Relaxed structures from a DFT study of these cases:
- Ge in place of one Si atom 0.6 Å below the Ni-terminated δ-Ni2Si(100) surface; axes b < a < c
- Ge in place of one Si atom 3.1 Å below the Ni-terminated δ-Ni2Si(100) surface; axes b < a < c
- Ge in place of one Si atom 3.5 Å below the Ni-terminated δ-Ni2Si(100) surface; axes b < a < c

They can include metastable forms, forms that only their symmetry keeps from distorting, and reference structures, such as a clean host or a free molecule. Many lattices were held, and may come from another functional. Learned potentials proposed many of the starting structures, and made any amorphous part.

A slab (1 Ge, 40 Ni and 19 Si atoms), relaxed in rev-vdW-DF2 with the first 24 atoms held:
60
Lattice="7.9554 0 0 -3.4654 6.5672 0 0 0 25.6" pbc="T T F"
Ni 0.833 1.489 5.5
Ni -0.9 4.773 5.5
Ni 3.056 2.662 6.145
Ni 1.323 5.945 6.145
Si 6.811 0.446 6.372
Si 5.078 3.729 6.372
Si 2.833 0.446 6.732
Si 1.101 3.729 6.732
Ni -0.922 2.662 6.958
Ni -2.655 5.945 6.958
Ni 4.811 1.489 7.603
Ni 3.078 4.773 7.603
Ni 1.412 1.794 8.006
Ni -0.321 5.078 8.006
Ni 7.145 0.622 8.652
Ni 5.412 3.905 8.652
Si 3.39 2.838 8.878
Si 1.657 6.122 8.878
Si -0.588 2.838 9.238
Si -2.321 6.122 9.238
Ni 3.167 0.622 9.464
Ni 1.434 3.905 9.464
Ni 5.39 1.794 10.109
Ni 3.657 5.078 10.109
Ni 0.818 1.481 10.529
Ni -0.912 4.766 10.528
Ni 3.051 2.659 11.145
Ni 1.318 5.943 11.125
Si 6.81 0.445 11.4
Si 5.076 3.729 11.39
Si 2.827 0.438 11.751
Si 1.091 3.728 11.751
Ni -0.919 2.667 12.031
Ni -2.649 5.946 12.031
Ni 4.802 1.46 12.579
Ni 3.049 4.783 12.579
Ni 1.392 1.785 13.019
Ni -0.327 5.075 13.026
Ni 5.419 3.91 13.638
Ni 7.138 0.619 13.658
Si 3.394 2.841 13.864
Si 1.676 6.133 13.97
Ni 3.131 0.595 14.446
Si -0.645 2.8 14.357
Ni 1.392 3.892 14.446
Si -2.386 6.098 14.358
Ni 5.305 1.796 15.038
Ni 3.609 5.01 15.038
Ni 0.891 1.522 15.541
Ni -0.862 4.794 15.577
Ni 2.996 2.632 16.071
Ni 1.301 5.936 16.192
Ni -0.965 2.613 16.742
Si 4.999 3.689 16.717
Ni -2.721 5.941 16.742
Si 2.786 0.429 16.768
Si 1.058 3.702 16.768
Ge 6.702 0.39 17.35
Ni 4.68 1.529 17.444
Ni 3.036 4.645 17.444

A slab (1 Ge, 40 Ni and 19 Si atoms), relaxed in rev-vdW-DF2 with the first 24 atoms held:
60
Lattice="7.9554 0 0 -3.4654 6.5672 0 0 0 25.6" pbc="T T F"
Ni 0.833 1.489 5.5
Ni -0.9 4.773 5.5
Ni 3.056 2.662 6.145
Ni 1.323 5.945 6.145
Si 6.811 0.446 6.372
Si 5.078 3.729 6.372
Si 2.833 0.446 6.732
Si 1.101 3.729 6.732
Ni -0.922 2.662 6.958
Ni -2.655 5.945 6.958
Ni 4.811 1.489 7.603
Ni 3.078 4.773 7.603
Ni 1.412 1.794 8.006
Ni -0.321 5.078 8.006
Ni 7.145 0.622 8.652
Ni 5.412 3.905 8.652
Si 3.39 2.838 8.878
Si 1.657 6.122 8.878
Si -0.588 2.838 9.238
Si -2.321 6.122 9.238
Ni 3.167 0.622 9.464
Ni 1.434 3.905 9.464
Ni 5.39 1.794 10.109
Ni 3.657 5.078 10.109
Ni 0.831 1.494 10.525
Ni -0.897 4.768 10.525
Ni 3.061 2.663 11.139
Ni 1.327 5.949 11.139
Si 6.814 0.453 11.379
Si 5.087 3.728 11.38
Si 1.102 3.73 11.748
Si 2.833 0.446 11.753
Ni -0.907 2.67 12.023
Ni -2.65 5.948 11.972
Ni 4.798 1.483 12.591
Ni 3.066 4.766 12.593
Ni 1.412 1.807 13.032
Ni -0.311 5.071 13.032
Ni 7.12 0.642 13.629
Ni 5.415 3.874 13.629
Si 3.402 2.85 13.924
Si 1.673 6.126 13.923
Si -0.629 2.817 14.357
Ge -2.369 6.096 14.353
Ni 3.168 0.623 14.475
Ni 1.401 3.889 14.478
Ni 5.356 1.777 15.078
Ni 3.588 5.042 15.08
Ni 0.868 1.536 15.632
Ni -0.841 4.777 15.632
Ni 3.02 2.645 16.142
Ni 1.288 5.928 16.142
Si 2.808 0.434 16.806
Ni -0.973 2.637 16.796
Si 1.071 3.715 16.807
Ni -2.7 5.923 16.822
Si 6.71 0.394 16.869
Si 4.977 3.678 16.869
Ni 4.753 1.46 17.46
Ni 3.019 4.743 17.465

A slab (1 Ge, 40 Ni and 19 Si atoms), relaxed in rev-vdW-DF2 with the first 24 atoms held:
60
Lattice="7.9554 0 0 -3.4654 6.5672 0 0 0 25.6" pbc="T T F"
Ni 0.833 1.489 5.5
Ni -0.9 4.773 5.5
Ni 3.056 2.662 6.145
Ni 1.323 5.945 6.145
Si 6.811 0.446 6.372
Si 5.078 3.729 6.372
Si 2.833 0.446 6.732
Si 1.101 3.729 6.732
Ni -0.922 2.662 6.958
Ni -2.655 5.945 6.958
Ni 4.811 1.489 7.603
Ni 3.078 4.773 7.603
Ni 1.412 1.794 8.006
Ni -0.321 5.078 8.006
Ni 7.145 0.622 8.652
Ni 5.412 3.905 8.652
Si 3.39 2.838 8.878
Si 1.657 6.122 8.878
Si -0.588 2.838 9.238
Si -2.321 6.122 9.238
Ni 3.167 0.622 9.464
Ni 1.434 3.905 9.464
Ni 5.39 1.794 10.109
Ni 3.657 5.078 10.109
Ni 0.817 1.48 10.53
Ni -0.912 4.766 10.531
Ni 3.046 2.657 11.127
Ni 1.322 5.945 11.132
Si 6.812 0.446 11.402
Si 5.076 3.728 11.394
Si 2.825 0.439 11.749
Si 1.09 3.726 11.749
Ni -0.916 2.665 12.034
Ni -2.649 5.949 12.034
Ni 4.778 1.51 12.577
Ni 3.076 4.734 12.577
Ni 1.412 1.794 13.028
Ni -0.35 5.063 13.035
Ni 5.414 3.907 13.646
Ni 7.18 0.641 13.66
Si 3.4 2.844 13.936
Ge 1.67 6.129 13.948
Si -0.643 2.817 14.361
Si -2.37 6.089 14.361
Ni 3.101 0.616 14.502
Ni 1.391 3.855 14.501
Ni 5.334 1.812 15.082
Ni 3.64 5.024 15.082
Ni 0.87 1.509 15.59
Ni -0.874 4.787 15.602
Ni 3.006 2.637 16.154
Ni 1.25 5.908 16.217
Si 2.788 0.439 16.831
Ni -0.965 2.627 16.781
Si 1.069 3.697 16.831
Si 4.984 3.68 16.838
Ni -2.709 5.932 16.781
Si 6.693 0.385 16.88
Ni 4.747 1.472 17.466
Ni 3.027 4.731 17.466
